Relaxed structures: Fm-3m Al(111) on Fm-3m Li2O(111)

4 cells of Al(111) on 3 of Li2O(111), with [1-10] along [1-21]; the film is strained by −0.6% and −0.6% in the plane and +0.7% along its normal. The learned potential PET-MAD placed the film on the substrate, for up to three pairs of terminations. DFT then relaxed up to 6 Å on each side of the interface, with the rest of the substrate held and the rest of the film rigid, and the same atoms of each slab alone.

The interface (Al24Li42O21), relaxed in r2SCAN+rVV10:
87
Lattice="0 5.5906 0 -4.8416 -2.7953 0 0 0 44.8" pbc="T T F"
Li -4.84 -0.934 6.714
Li -3.226 1.861 6.714
Li -1.612 4.657 6.714
O -3.225 -0.001 7.342
O -4.839 2.794 7.342
O -1.611 2.794 7.342
Li -4.837 0.932 8
Li -1.61 0.932 8
Li -3.223 3.727 8
Li -3.227 -0.002 9.312
Li -1.614 2.793 9.312
Li 0 5.588 9.312
O -4.837 0.931 9.969
O -1.609 0.931 9.969
O -3.223 3.726 9.969
Li -4.84 -0.934 10.616
Li -3.227 1.862 10.616
Li -1.613 4.657 10.616
Li -3.228 -1.864 11.921
Li -1.614 0.932 11.921
Li 0 3.727 11.921
O -1.614 -0.932 12.58
O -3.228 1.863 12.58
O 0 1.864 12.58
Li -3.228 0 13.239
Li 0 0 13.239
Li -1.614 2.795 13.239
Li -1.614 -0.932 14.557
Li -3.228 1.863 14.557
Li 0 1.864 14.557
O -3.228 0 15.215
O 0 0 15.215
O -1.614 2.795 15.215
Li -3.228 -1.864 15.874
Li -1.614 0.932 15.874
Li 0 3.727 15.874
Li -3.228 0 17.192
Li 0 0 17.192
Li -1.614 2.795 17.192
O -3.228 -1.863 17.851
O -1.614 0.932 17.851
O 0 3.727 17.851
Li -1.614 -0.932 18.51
Li -3.228 1.863 18.51
Li 0 1.864 18.51
Li -3.19 -1.841 19.826
Li -1.652 0.954 19.826
Li 0 3.684 19.826
O -1.585 -0.914 20.48
O 0 1.831 20.48
O -3.257 1.881 20.48
Li 0 0.001 20.936
Li -3.229 0.002 21.176
Li -1.614 2.796 21.176
Li -4.84 -0.974 22.542
Li -1.578 -0.907 22.54
Li -3.267 1.887 22.541
O -3.228 0.002 23.041
O -1.614 2.798 23.038
O -4.841 -2.791 23.677
Li -1.82 1.057 23.943
Li -0.006 3.491 23.945
Li -3.017 3.845 23.945
Al -4.84 -2.787 25.567
Al -2.38 -1.362 26.611
Al -4.83 -0.021 26.613
Al -2.446 1.429 26.611
Al -4.039 -1.415 28.907
Al -1.6 0.009 28.904
Al -4.039 1.408 28.903
Al -1.62 2.784 28.89
Al -3.223 0.006 31.228
Al -0.802 1.404 31.228
Al -3.223 2.801 31.228
Al -0.802 4.199 31.228
Al -4.836 -2.789 33.54
Al -2.416 -1.392 33.54
Al -4.836 0.006 33.54
Al -2.416 1.404 33.54
Al -4.028 -1.393 35.846
Al -1.607 0.004 35.846
Al -4.028 1.402 35.846
Al -1.607 2.8 35.846
Al -3.225 0.008 38.174
Al -0.804 1.406 38.174
Al -3.225 2.803 38.174
Al -0.804 4.201 38.174

The strained slab of Fm-3m Al(111) alone (Al24), relaxed in r2SCAN+rVV10:
24
Lattice="0 5.5906 0 -4.8416 -2.7953 0 0 0 25.6" pbc="T T F"
Al -4.835 -2.784 7.011
Al -2.414 -1.386 7.011
Al -4.835 0.011 7.011
Al -2.414 1.409 7.011
Al -4.029 -1.38 9.338
Al -1.608 0.018 9.338
Al -4.029 1.416 9.338
Al -1.608 2.813 9.338
Al -3.227 0.022 11.644
Al -0.806 1.42 11.644
Al -3.227 2.817 11.644
Al -0.806 4.215 11.644
Al -4.841 -2.773 13.956
Al -2.42 -1.375 13.956
Al -4.841 0.022 13.956
Al -2.42 1.42 13.956
Al -4.032 -1.377 16.262
Al -1.611 0.021 16.262
Al -4.032 1.418 16.262
Al -1.611 2.816 16.262
Al -3.229 0.024 18.59
Al -0.808 1.422 18.59
Al -3.229 2.82 18.59
Al -0.808 4.217 18.59
